Relaxed structures: K2CAs2

In K2CAs2, every K atom was replaced by Na or Cs. Each began in the structure of K2CAs2, and the atoms and the lattice relaxed within its symmetry.

K2CAs2 (I4/mmm), unstable to distortion according to a learned potential, relaxed in PBEsol (VASP) (doubtful):
{"group": "I4/mmm", "cell": {"a": 6.558, "c": 9.331}, "sites": [["As", "4e", 0, 0, 0.1904], ["C", "2a", 0, 0, 0], ["K", "4d", 0, 0.5, 0.25]]}

K2CAs2 (I4/mmm), unstable to distortion according to a learned potential, relaxed in WC (GPAW):
{"group": "I4/mmm", "cell": {"a": 6.551, "c": 9.451}, "sites": [["As", "4e", 0, 0, 0.1881], ["C", "2a", 0, 0, 0], ["K", "4d", 0, 0.5, 0.25]]}

Na2CAs2 (I4/mmm), unstable to distortion according to a learned potential, relaxed in WC (GPAW):
{"group": "I4/mmm", "cell": {"a": 5.898, "c": 9.163}, "sites": [["As", "4e", 0, 0, 0.1939], ["C", "2a", 0, 0, 0], ["Na", "4d", 0, 0.5, 0.25]]}

Cs2CAs2 (I4/mmm), unstable to distortion according to a learned potential, relaxed in WC (GPAW):
{"group": "I4/mmm", "cell": {"a": 7.101, "c": 10.374}, "sites": [["As", "4e", 0, 0, 0.1713], ["C", "2a", 0, 0, 0], ["Cs", "4d", 0, 0.5, 0.25]]}

Cs2CAs2 (I4/mmm), unstable to distortion according to a learned potential, relaxed in r2SCAN (VASP):
{"group": "I4/mmm", "cell": {"a": 7.285, "c": 9.815}, "sites": [["As", "4e", 0, 0, 0.1802], ["C", "2a", 0, 0, 0], ["Cs", "4d", 0, 0.5, 0.25]]}
